Relaxed structures: BiPb on amorphous SiO2

The learned potential PET-MAD made the oxide and the electrode by melting and quenching. DFT then relaxed the atoms toward forces of 0.1 eV/Å.

A periodic stack of oxide and electrode (Bi19O68Pb18Si34), relaxed in r2SCAN:
139
Lattice="10.5 0 0 0 10.5 0 0 0 26.2432" pbc="T T T"
O 4.992 10.175 -0.001
O 1.66 3.396 0.085
Si 5.223 1.273 0.166
Si 2.076 7.499 0.265
O 6.356 7.895 0.32
O 1.599 5.95 0.403
O 3.805 1.96 0.479
Si 4.885 8.633 0.48
O 8.852 9.019 0.472
O 8.131 3.375 0.701
Si 2.606 2.757 1.208
Si 7.741 8.106 1.185
O 6.296 1.564 1.331
O 1.67 8.484 1.493
O 8.526 6.764 1.719
Si 7.641 2.288 1.873
O 1.613 1.787 2.026
O 4.54 8.785 2.043
O 8.742 1.139 2.248
O 3.24 3.833 2.254
O 7.211 8.858 2.503
Si 1.412 9.056 3.014
O 10.334 9.556 3.018
Si 5.709 8.956 3.107
O 7.24 2.968 3.305
Si 8.825 6.392 3.265
Si 9.411 0.329 3.52
Si 1.569 1.409 3.603
O 2.193 10.384 3.589
O 10.028 5.326 3.726
O 5.678 10.398 3.806
Si 3.359 3.816 3.88
O 2.001 7.831 3.919
O 7.449 5.894 3.969
O 5.483 7.733 4.105
O 0.041 1.334 4.161
O 4.853 3.416 4.327
O 9.452 7.513 4.334
O 2.383 2.588 4.39
O 3.024 5.318 4.425
O 8.244 10.447 4.62
Si 6.366 2.996 4.686
Si 2.553 6.766 5.02
Si 6.666 0.05 5.095
Si 10.162 6.242 5.144
O 6.424 1.592 5.532
Si 7.431 5.62 5.588
O 6.951 4.087 5.736
Si 5.393 7.814 5.708
O 1.124 6.419 5.804
O 3.778 7.437 5.92
O 6.084 9.308 6.062
O 8.973 5.751 6.166
O 6.374 6.648 6.295
Pb 1.627 9.992 8.085
Pb 4.438 2.892 8.308
Pb 1.547 4.858 8.693
Pb 7.771 2.925 8.814
Bi 6.761 10.418 9.515
Bi 2.849 7.566 9.587
Pb 6.175 7.417 9.832
Bi 9.041 5.931 9.889
Bi 9.718 8.991 9.924
Pb 0.233 1.786 9.958
Pb 3.611 0.441 10.274
Pb 5.853 4.503 10.739
Bi 2.845 3.411 10.998
Pb 7.276 1.885 11.843
Pb 3.373 8.213 12.526
Bi 9.81 8.524 12.983
Bi 10.151 2.209 13.069
Pb 9.121 5.346 13.105
Bi 6.474 8.274 13.179
Bi 1.649 6 13.682
Bi 5.273 0.6 13.816
Pb 1.769 10.287 14.165
Bi 2.74 3.151 14.308
Bi 5.869 4.34 14.396
Pb 8.901 0.111 15.148
Bi 5.805 7.13 15.999
Bi 9.147 3.625 16.209
Bi 2.452 7.219 16.35
Bi 9.077 6.936 16.394
Pb 6.179 10.464 16.681
Pb 3.163 0.805 16.975
Bi 6.101 3.171 17.195
Pb 0.552 9.72 17.182
Bi 2.821 3.894 17.285
Bi 0.151 3.133 18.68
Pb 8.067 5.181 18.826
Pb 0.628 6.549 18.77
O 3.163 9.704 20.165
O 7.683 0.423 20.447
O 3.176 2.054 20.36
O 4.458 4.555 20.363
O 4.827 7.311 20.484
O 9.778 9.11 20.616
O 5.646 2.279 20.916
Si 4.352 8.832 20.907
Si 2.788 0.605 20.98
O 5.449 10.047 20.959
O 1.183 0.551 21.131
Si 4.236 3.089 21.068
Si 6.347 0.88 21.272
Si 4.744 5.871 21.311
Si 8.436 9.775 21.315
Si 0.211 9.924 21.728
O 7.376 8.723 21.971
O 6.052 5.414 22.241
O 3.468 5.937 22.329
O 9.378 0.061 22.437
O 3.556 0.604 22.441
O 3.799 8.556 22.41
O 3.696 3.392 22.59
O 6.905 1.107 22.791
O 1 8.999 22.78
Si 3.951 9.829 23.394
Si 3.406 4.761 23.457
Si 6.783 8.618 23.503
O 5.537 9.673 23.811
Si 6.122 5.622 23.902
O 6.12 7.23 23.915
O 1.986 4.827 24.234
Si 7.244 1.613 24.288
O 8.242 2.888 24.292
O 8.17 8.752 24.31
O 4.705 5.001 24.443
Si 1.26 9.26 24.361
O 2.769 9.883 24.517
O 7.357 5.135 24.869
O 5.818 1.893 25.025
O 0.009 10.108 24.964
O 1.264 7.878 25.158
O 8.035 0.586 25.26
Si 8.951 9.771 25.289
Si 8.456 4.024 25.442
O 9.995 4.623 25.43
Si 1.132 4.74 25.638
O 3.674 7.712 26.159

A periodic stack of oxide and electrode (Bi19O68Pb18Si34), relaxed in r2SCAN:
139
Lattice="10.5 0 0 0 10.5 0 0 0 27.3373" pbc="T T T"
O 1.314 6.038 0.094
O 3.543 0.187 0.236
O 2.566 3.736 0.741
O 5.188 8.736 0.986
Si 6.578 7.939 1.132
O 9.934 7.722 1.188
Si 0.406 6.442 1.387
O 7.726 9.008 1.497
Si 4.147 9.87 1.468
O 10.055 5.083 1.658
O 1.573 1.499 2.056
Si 9.195 8.823 2.142
O 2.887 9.053 2.085
O 9.946 10.257 2.093
Si 2.324 2.962 2.169
O 6.41 6.784 2.295
O 4.877 0.477 2.407
O 9.775 2.478 2.54
O 1.331 6.921 2.642
Si 0.13 1.083 2.732
Si 10.258 4.005 2.859
O 3.704 2.726 2.969
O 3.851 6.724 2.998
O 1.368 3.894 3.095
Si 2.618 7.789 3.058
Si 5.338 7.113 3.462
Si 4.451 1.445 3.625
O 8.973 8.236 3.648
O 5.449 8.752 3.756
O 9.55 4.723 4.088
O 0.365 0.642 4.291
O 5.688 2.065 4.492
O 2.493 8.465 4.528
O 3.511 0.561 4.603
O 8.416 2.079 4.768
O 7.151 4.336 5.142
O 5.603 6.796 5.059
Si 6.952 2.696 5.234
Si 8.726 8.141 5.255
Si 8.677 4.94 5.415
Si 5.719 8.439 5.359
Si 3.07 9.719 5.401
O 8.747 6.555 5.72
O 7.264 8.759 5.729
Si 0.249 0.007 5.784
O 9.86 9.133 5.885
O 4.46 9.151 6.136
Si 8.93 2.296 6.345
O 1.774 10.175 6.292
O 9.364 3.887 6.507
O 10.031 1.173 6.712
O 7.318 2.267 6.822
Pb 4.099 5.413 8.521
Bi 4.183 2.163 8.602
Bi 1.075 7.786 8.908
Bi 5.974 9.513 9.025
Bi 6.874 6.462 9.678
Bi 10.069 2.93 10.196
Pb 6.621 3.184 10.206
Pb 3.268 10.15 10.55
Pb 9.875 6.045 10.597
Bi 0.063 10.125 10.641
Bi 2.596 3.298 10.83
Bi 2.826 6.491 11.041
Bi 7.549 0.143 11.148
Pb 5.818 8.1 11.988
Bi 5.26 3.681 13.049
Bi 9.443 2.97 13.199
Pb 4.215 0.679 13.549
Pb 10.287 5.913 13.747
Pb 0.585 9.014 13.715
Bi 7.062 5.983 14.318
Bi 1.317 1.53 14.36
Bi 2.825 4.907 14.424
Pb 7.083 1.364 14.614
Bi 3.636 7.934 14.681
Bi 8.214 8.929 15.36
Pb 3.796 0.739 16.875
Bi 4.496 3.929 16.985
Pb 0.192 0.033 17.136
Bi 0.588 5.742 17.056
Pb 7.761 5.219 17.236
Pb 8.264 2.23 17.309
Pb 1.178 2.813 17.436
Pb 5.3 7.191 17.443
Pb 2.275 8.28 17.496
Bi 6.66 10.117 17.828
Pb 9.141 7.972 18.232
Pb 3.001 5.501 19.119
O 0.12 3.016 20.185
O 2.42 1.971 20.988
O 4.88 0.747 21.193
O 6.018 5.498 21.161
O 0.291 0.42 21.324
Si 0.828 1.952 21.261
O 8.507 4.102 21.375
O 0.024 8.149 21.405
Si 10.119 3.983 21.45
Si 3.856 1.955 21.705
O 4.557 3.388 21.725
O 0.188 5.485 21.759
Si 7.469 5.236 21.912
O 8.343 6.596 22
Si 9.945 6.856 22.227
Si 0.163 9.574 22.226
Si 5.226 4.693 22.392
O 0.33 2.927 22.505
Si 4.826 0.092 22.705
O 4.111 9.146 22.84
O 9.28 9.591 23.109
O 3.753 1.275 23.202
O 6.67 4.56 23.207
O 1.481 9.453 23.161
O 4.106 5.356 23.326
O 6.201 0.184 23.545
O 10.08 7.256 23.823
Si 2.838 8.918 23.855
O 2.74 7.356 24.258
Si 9.13 8.5 24.338
O 10.341 1.438 24.646
O 7.685 7.806 24.572
Si 3.785 6.187 24.686
O 5.181 6.887 25.142
Si 6.3 0.314 25.175
O 3.155 9.758 25.186
O 7.773 0.881 25.582
Si 6.44 7.78 25.616
O 9.543 9.439 25.615
Si 9.378 0.579 25.697
O 5.011 1.17 25.68
O 2.299 1.634 25.842
O 3.126 5.193 25.801
O 6.058 9.34 25.79
Si 0.749 2.084 25.889
Si 3.511 0.588 26.032
O 0.862 3.7 26.105
Si 1.977 4.662 26.849
O 10.218 1.28 26.954
O 6.904 7.217 27.06

A periodic stack of oxide and electrode (Bi19O68Pb18Si34), relaxed in r2SCAN:
139
Lattice="10.5 0 0 0 10.5 0 0 0 27.6563" pbc="T T T"
Si 2.539 6.192 0.216
Si 1.184 10.403 0.513
O 0.191 2.93 0.553
O 0.988 6.346 0.693
Si 10.415 7.57 0.714
O 0.694 8.951 0.97
O 3.4 5.365 1.336
O 5.893 9.184 1.283
Si 3.504 3.732 1.484
O 1.219 0.877 1.797
O 9.283 7.467 1.848
Si 0.795 2.436 1.995
O 4.766 3.089 2.251
O 2.149 3.278 2.256
O 6.586 1.058 2.454
Si 6.354 9.929 2.64
Si 5.83 2.318 3.199
O 10.188 2.601 3.171
O 7.732 9.202 3.192
Si 8.876 8.022 3.312
O 5.009 9.764 3.548
O 6.739 3.517 3.817
O 8.295 6.729 4.088
O 10.264 8.408 4.112
O 2.715 0.844 4.375
O 5.167 1.609 4.503
Si 4.247 0.265 4.584
Si 9.936 3.029 4.735
O 9.989 4.661 4.759
O 4.088 5.445 4.947
O 1.733 6.649 5.133
Si 8.993 5.854 5.263
O 8.463 2.686 5.438
Si 7.125 3.698 5.396
Si 0.558 7.763 5.412
O 0.638 2.29 5.534
Si 2.134 1.659 5.707
O 3.166 2.914 5.895
O 7.727 5.11 5.947
Si 4.139 4.186 6.042
Si 3.128 6.392 5.963
O 4.17 9.96 5.965
O 5.696 3.653 6.238
O 9.87 6.891 6.167
O 1.262 8.961 6.22
O 3.435 7.781 6.709
Si 2.79 9.431 6.774
O 2.193 0.607 6.93
O 3.328 5.174 7.123
Bi 6.747 9.08 8.915
Bi 6.29 5.977 9.248
Pb 4.843 2.094 9.336
Pb 3.34 9.703 9.452
Bi 9.665 9.959 9.453
Pb 2.85 6.242 9.853
Pb 0.928 3.753 10.034
Pb 8.035 2.195 10.057
Pb 9.095 5.916 10.77
Bi 5.443 8.192 11.432
Bi 1.149 8.604 11.357
Pb 2.192 1.325 11.618
Pb 5.234 4.38 11.732
Bi 5.529 1.007 12.128
Pb 9.018 0.238 12.46
Bi 2.229 4.881 12.636
Bi 9.202 3.484 12.767
Bi 8.205 7.596 13.219
Bi 6.462 3 14.511
Bi 3.523 7.375 14.593
Pb 0.369 7.298 14.689
Bi 3.472 0.064 14.973
Pb 6.332 6.134 15.045
Bi 6.788 9.78 15.291
Bi 0.244 10.466 15.334
Bi 3.14 3.377 15.799
Pb 10.33 3.272 16.021
Pb 7.694 1.832 17.274
Bi 10.233 6.226 17.501
Pb 2.996 6.438 17.509
Pb 7.341 5.059 17.748
Bi 8.997 9.194 17.705
Bi 4.768 0.346 17.815
Pb 6.077 7.922 17.867
Pb 1.817 9.596 17.959
Bi 1.607 2.259 18.356
Pb 4.446 3.555 18.594
O 7.556 2.212 20.526
O 9.915 3.306 21.018
O 10.023 0.638 21.075
Si 9.056 1.948 21.26
O 0.056 8.39 21.369
O 0.63 5.684 21.656
O 5.707 0.857 21.87
Si 6.788 2.068 22.01
Si 10.271 9.846 22.083
Si 10.395 4.314 22.186
Si 0.616 7.178 22.333
O 8.278 1.836 22.706
O 2.091 7.664 22.831
O 8.847 9.697 22.81
O 3.765 9.724 22.931
O 6.068 3.158 23.002
O 9.125 4.795 23.105
O 1.074 10.055 23.072
Si 5.057 0.149 23.204
O 0.83 3.412 23.172
Si 2.366 9.122 23.522
O 10.15 7.099 23.643
O 6.326 9.837 23.802
Si 7.925 9.817 24.114
O 4.59 1.361 24.187
Si 9.545 5.764 24.357
Si 5.437 2.733 24.466
Si 0.76 3.525 24.797
O 8.348 0.579 25.014
O 8.2 8.51 24.958
O 4.565 3.909 25.134
O 0.292 5.05 25.118
O 2.507 8.955 25.131
O 2.173 3.091 25.4
O 8.33 6.035 25.383
O 10.193 2.58 25.526
O 6.529 2.355 25.584
Si 7.499 1.244 26.215
Si 3.323 3.893 26.18
Si 8.258 7.473 26.153
O 4.804 9.135 26.426
O 2.77 5.376 26.484
Si 3.216 8.989 26.602
O 6.839 0.014 26.994
Si 10.026 2.031 27.034
O 9.646 7.622 26.953
O 0.148 0.537 27.1
O 6.969 7.763 27.075
O 8.439 1.987 27.286
Si 6.122 9.129 27.356
O 2.624 10.24 27.444
O 3.04 7.675 27.519
O 3.62 3.172 27.602

A periodic stack of oxide and electrode (Bi19O68Pb18Si34), relaxed in r2SCAN:
139
Lattice="10.5 0 0 0 10.5 0 0 0 26.6994" pbc="T T T"
O 6.417 5.155 0.247
Si 7.696 4.166 0.284
Si 4.881 5.58 0.54
O 9.061 4.901 0.746
O 3.005 2.204 0.825
O 0.448 2.971 0.772
O 8.953 9.679 1.123
O 7.489 2.947 1.337
O 1.067 5.485 1.334
Si 10.409 4.352 1.444
O 4.746 6.976 1.357
Si 3.733 8.235 1.357
O 4.243 4.446 1.487
O 2.295 7.771 1.939
Si 3.873 2.958 1.952
O 10.134 7.538 2.076
O 5.217 2.09 2.157
Si 1.064 6.8 2.291
O 4.36 9.413 2.26
Si 9.464 8.947 2.473
Si 6.709 2.463 2.67
O 10.116 4.168 3.038
O 2.929 3.106 3.255
O 0.126 9.697 3.317
O 7.554 1.283 3.442
O 8.149 8.862 3.409
O 6.513 3.635 3.792
O 1.075 6.242 3.827
O 7.398 6.342 3.792
Si 4.626 9.578 3.829
O 0.798 1.575 3.917
O 5.057 0.58 4.264
Si 0.226 4.947 4.34
Si 7.207 7.906 4.283
O 5.708 8.476 4.31
Si 1.938 2.617 4.419
Si 0.282 0.187 4.581
O 3.212 9.455 4.612
Si 7.988 1.106 5.027
O 1.22 3.907 5.092
O 9.341 0.325 5.257
O 9.506 5.411 5.303
Si 7.99 5.968 5.3
O 2.811 1.73 5.446
Si 6.722 3.476 5.399
O 8.09 2.618 5.613
Si 2.835 0.11 5.714
Si 5.361 0.956 5.837
O 7.804 7.53 5.792
O 1.25 10.249 5.833
O 6.87 0.35 5.961
O 5.493 2.58 6.002
O 6.98 4.93 6.045
O 4.194 0.158 6.678
Pb 10.201 8.063 8.92
Bi 10.15 0.982 9.002
Pb 6.802 0.919 9.342
Bi 2.842 1.899 9.346
Pb 5.366 3.768 9.415
Pb 8.905 4.045 9.562
Pb 4.237 6.544 10.097
Bi 7.479 6.952 10.116
Pb 4.331 9.664 10.073
Bi 1.225 5.504 10.155
Bi 1.068 9.693 11.126
Pb 8.309 9.708 11.451
Pb 0.799 2.41 11.825
Bi 4.819 2.087 11.898
Bi 8.075 2.617 12.303
Pb 9.074 5.823 12.519
Pb 4.285 8.378 13.005
Pb 1.833 6.32 13.139
Pb 5.51 5.145 13.252
Bi 7.223 8.173 14.116
Pb 2.788 3.464 14.187
Bi 0.216 8.932 14.315
Bi 3.258 0.346 14.738
Bi 6.542 0.864 15.173
Bi 9.924 1.341 15.345
Pb 8.136 4.307 15.265
Bi 3.316 7.322 16.168
Pb 5.191 3.673 16.41
Bi 9.831 7.318 16.831
Bi 6.47 6.939 16.884
Pb 1.948 2.866 17.178
Bi 2.728 10.194 17.753
Bi 6.817 10.029 17.886
Bi 10.029 10.188 18.045
Bi 1.669 5.938 18.16
Pb 4.49 7.739 19.342
O 5.081 4.142 19.786
Pb 4.827 0.265 19.973
O 7.654 3.395 20.749
O 2.749 2.408 20.764
O 10.477 3.438 20.854
Si 3.884 3.649 20.855
Si 6.229 4.172 21.019
O 2.601 4.701 21.074
O 9.179 1.213 21.272
O 0.109 9.298 21.347
Si 9.04 2.83 21.438
Si 1.549 3.429 21.352
O 6.592 5.688 21.5
O 8.789 7.138 21.625
O 5.069 3.528 22.033
Si 9.904 0.078 22.156
Si 9.764 8.235 22.294
Si 7.546 6.53 22.502
O 1.421 3.17 22.946
O 8.84 3.114 23.014
O 8.924 9.52 22.962
O 0.384 0.769 23.243
O 6.89 7.812 23.237
O 0.122 7.455 23.424
O 2.357 5.393 23.729
O 8.071 5.547 23.666
Si 1.383 4.191 24.18
Si 8.81 4.216 24.194
O 3.492 7.664 24.201
O 5.221 9.661 24.338
O 10.349 4.579 24.532
Si 6.549 8.676 24.562
Si 0.637 0.318 24.784
O 1.298 9.348 24.773
Si 2.887 6.341 24.903
Si 0.557 7.915 24.927
Si 4.365 8.569 25.208
O 8.004 3.639 25.47
O 7.588 9.47 25.466
O 9.748 0.293 25.6
O 1.587 1.268 25.623
O 2.065 3.714 25.552
O 1.527 6.856 25.649
O 5.723 7.693 25.581
O 3.953 5.682 25.909
O 9.758 8.127 25.856
Si 8.995 9.513 26.22
Si 1.749 2.532 26.593
O 3.568 8.885 26.572

A periodic stack of oxide and electrode (Bi19O68Pb18Si34), relaxed in r2SCAN:
139
Lattice="10.5 0 0 0 10.5 0 0 0 26.9847" pbc="T T T"
O 5.065 4.333 0.128
Si 0.098 5.99 0.298
O 0.725 1.7 0.491
Si 10.291 3.045 0.644
O 3.985 7.917 0.72
O 6.669 9.525 0.785
O 0.329 4.526 0.969
O 0.263 9.629 1
O 10.137 7.075 1.416
Si 4.99 5.032 1.57
O 6.228 6.149 1.709
O 9.195 2.804 1.826
O 3.505 5.637 1.821
Si 3.339 7.256 2.034
Si 0.362 8.388 2.049
O 1.877 7.879 2.31
Si 6.88 10.007 2.284
O 5.818 0.77 2.384
O 8.391 0.041 2.535
O 5.591 4.212 2.888
Si 6.72 5.428 3.118
O 8.25 4.925 3.152
Si 9.016 3.504 3.279
O 4.219 7.587 3.321
O 6.619 8.799 3.354
O 10.178 8.912 3.442
Si 5.009 1.005 3.736
Si 9.442 10.338 3.766
O 0.137 0.962 3.922
O 3.62 1.803 4.007
O 10.481 3.586 4.012
O 8.12 2.574 4.244
Si 5.561 7.828 4.163
O 4.616 10.018 4.242
O 6.397 6.428 4.342
O 6.023 1.542 4.87
Si 0.322 2.268 4.914
O 8.523 0.075 5.116
Si 3.132 1.621 5.582
Si 8.286 1.646 5.582
O 1.74 2.385 5.654
O 4.99 8.151 5.702
Si 4.447 9.677 5.832
O 3.024 0.019 6.044
O 9.753 2.116 6.129
Si 5.745 1.511 6.493
O 4.288 2.271 6.567
O 5.483 10.439 6.841
O 7.279 1.922 6.86
Pb 2.401 6.084 7.464
Pb 10.066 4.981 8.316
Bi 5.154 5.009 8.496
Pb 1.986 0.136 9.105
Pb 7.628 6.747 9.143
Pb 2.146 3.349 9.221
Pb 9.56 1.609 9.292
Bi 4.064 7.979 9.356
Pb 0.709 7.63 9.813
Pb 5.513 2.04 10.106
Pb 8.587 4.109 11.089
Pb 5.741 5.09 11.666
Bi 7.737 0.648 11.797
Bi 3.702 0.32 11.909
Pb 7.474 8.065 11.879
Bi 0.611 1.042 11.984
Bi 2.69 4.03 12.13
Bi 2.979 7.308 12.076
Pb 10.474 8.588 12.959
Bi 10.46 5.303 13.152
Bi 9.645 2.55 14.502
Pb 5.74 0.232 14.553
Bi 6.075 3.297 14.588
Pb 2.463 1.568 15.023
Bi 6.013 7.458 15.02
Bi 3.742 5.369 15.347
Bi 9.364 9.656 15.856
Bi 8.681 6.213 16.22
Pb 1.318 7.144 16.433
Pb 3.766 9.524 16.801
Bi 0.852 3.474 17.006
Bi 7.923 3.187 17.087
Pb 4.518 2.727 17.358
Pb 6.885 0.08 17.532
Bi 0.992 0.253 17.628
Bi 6.467 7.334 18.105
Bi 3.821 5.694 18.344
O 8.149 4.196 19.905
O 0.041 5.535 20.216
O 0.097 2.806 20.301
Si 9.703 4.149 20.517
O 1.284 0.373 21.23
O 1.305 7.998 21.241
Si 7.563 4.531 21.44
Si 0.738 6.434 21.43
Si 0.378 1.731 21.512
O 7.446 6.144 21.575
O 8.417 8.572 21.554
O 9.385 0.999 21.686
O 6.231 3.803 21.98
O 1.872 5.375 21.954
O 9.041 4.097 22.063
Si 1.183 9.444 22.064
Si 8.874 10.017 22.224
O 10.007 6.638 22.442
Si 8.47 7.137 22.361
O 1.163 2.753 22.607
O 3.675 3.553 22.821
Si 2.124 4.08 22.938
O 10.267 9.501 22.902
O 7.474 10.328 22.948
Si 5.239 3.271 23.179
O 2.252 9.611 23.265
O 5.584 1.684 23.416
O 8.026 7.031 23.91
Si 6.872 0.88 23.992
O 8.086 1.92 24.322
O 1.878 4.822 24.399
O 5.591 4.027 24.553
O 1.351 7.6 24.551
Si 1.816 9.17 24.77
Si 2.083 6.256 25.157
O 3.661 6.616 25.311
O 6.612 0.049 25.358
Si 8.191 6.719 25.487
O 0.779 10.196 25.514
O 5.616 8.227 25.693
O 3.157 9.198 25.66
Si 8.425 2.143 25.885
O 7.107 5.593 25.936
Si 6.253 4.22 26.009
O 9.593 6.096 26.019
Si 4.104 7.969 26.106
O 8.104 8.228 26.106
O 9.614 3.195 26.153
Si 6.799 9.181 26.223
O 9.028 0.733 26.527
O 7.091 2.889 26.467
O 1.573 6.264 26.693
Si 0.091 0.292 26.874

A periodic stack of oxide and electrode (Bi19O68Pb18Si34), relaxed in r2SCAN:
139
Lattice="10.5 0 0 0 10.5 0 0 0 25.3694" pbc="T T T"
Si 6.296 4.76 0.285
Si 3.555 5.889 0.427
O 8.692 2.53 0.474
O 2.689 4.551 0.798
Si 3.749 0.19 0.906
O 5.062 5.576 0.874
Si 0.059 7.052 0.941
O 5.098 9.753 0.868
O 7.684 9.913 0.938
O 0.339 5.463 1.045
O 8.941 7.217 0.997
O 3.106 7.195 1.236
O 2.473 9.767 1.25
O 0.633 2.781 1.271
O 7.489 4.913 1.379
Si 1.284 4.262 1.55
Si 9.645 2.276 1.759
Si 8.107 6.261 2.009
Si 2.381 8.374 2.049
O 3.85 1.348 2.05
O 0.818 7.909 2.112
O 9.507 0.711 2.274
Si 8.011 0.013 2.402
O 7.066 1.295 2.655
O 6.904 7.097 2.684
O 9.171 3.252 2.959
O 9.235 5.965 3.12
O 1.399 4.289 3.168
O 5.367 3.147 3.398
Si 4.171 1.979 3.524
O 3.159 8.698 3.455
O 7.662 9.429 3.583
O 3.154 6.201 3.884
Si 6.474 2.037 3.963
Si 7.015 7.978 4.035
O 2.802 2.383 4.294
O 5.21 1.061 4.461
Si 1.593 3.443 4.54
Si 3.841 7.61 4.465
Si 9.155 3.268 4.579
O 5.454 7.91 4.617
Si 9.368 6.211 4.703
O 7.747 2.45 4.916
O 0.172 2.727 4.967
O 0.433 6.621 5.009
O 8.157 7.293 5.027
Si 2.02 6.168 5.13
O 9.024 4.726 5.293
O 1.986 4.607 5.627
O 2.916 7.394 5.858
Pb 5.335 3.519 7.231
Pb 6.385 6.462 8.059
Bi 5.562 10.015 8.133
Bi 9.561 7.027 8.777
Pb 3.166 5.359 8.878
Pb 1.943 8.327 9.166
Pb 0.939 0.879 9.289
Bi 7.434 2.533 9.341
Bi 10.455 3.875 9.256
Bi 4.078 1.883 9.463
Pb 8.493 9.982 9.471
Bi 4.9 8.055 10.255
Bi 7.805 5.375 10.654
Bi 3.712 4.877 11.868
Bi 1.134 3.244 12.137
Bi 1.095 7.061 12.131
Bi 1.422 10.243 12.24
Bi 7.457 9.409 12.374
Pb 5.297 2.175 12.536
Pb 4.394 9.839 13.377
Pb 8.659 6.855 13.527
Bi 9.328 0.795 13.631
Pb 8.004 3.713 13.686
Bi 5.225 6.671 14.016
Bi 0.6 4.622 15.034
Pb 4.017 3.461 15.191
Pb 1.517 7.743 15.191
Pb 7.166 0.741 16.298
Bi 7.377 7.908 16.33
Bi 4.081 0.477 16.354
Bi 10.062 9.947 16.351
Pb 1.315 1.926 16.716
Bi 8.623 3.581 16.8
Pb 4.133 7.862 16.775
Pb 5.943 5.079 16.911
Pb 9.943 6.471 17.426
Pb 2.569 5.01 17.559
O 7.234 9.798 19.561
O 9.119 1.168 19.854
O 1.49 1.465 20.028
O 6.393 6.944 20.018
O 6.671 1.968 20.27
O 4.112 2.206 20.259
Si 7.653 0.683 20.405
Si 6.78 8.469 20.444
O 1.078 5.35 20.579
Si 10.47 1.534 20.669
O 5.563 4.422 20.688
Si 2.767 1.773 21.037
Si 5.457 2.807 20.954
Si 6.202 5.82 21.246
O 10.301 3.05 21.291
O 5.72 9.163 21.523
O 7.929 8.298 21.634
Si 1.022 4.066 21.651
O 0.051 0.372 21.768
O 2.31 3.111 21.849
O 2.827 6.952 21.785
O 7.636 5.374 21.89
Si 1.332 6.386 21.853
O 7.643 0.316 22.02
O 3.109 0.563 22.063
O 0.38 7.64 22.197
O 5.285 6.597 22.349
Si 7.046 9.371 22.527
O 5.31 2.551 22.571
O 1.069 5.13 22.91
Si 3.906 7.216 22.963
Si 0.009 0.183 23.349
O 7.684 2.567 23.411
Si 8.198 5.46 23.417
O 3.738 8.797 23.413
Si 3.001 10.26 23.472
Si 10.075 7.898 23.588
O 8.868 6.877 23.661
O 9.517 9.436 23.686
O 1.433 10.119 23.822
Si 6.179 2.336 23.922
O 9.286 4.328 23.909
O 10.14 1.64 23.954
O 6.716 9 24.058
O 3.534 6.275 24.228
Si 9.019 2.767 24.276
O 6.869 5.437 24.317
O 6.182 0.873 24.551
O 3.55 0.669 24.725
O 0.54 7.608 24.866
O 5.801 3.293 25.18
Si 6.417 9.991 25.319
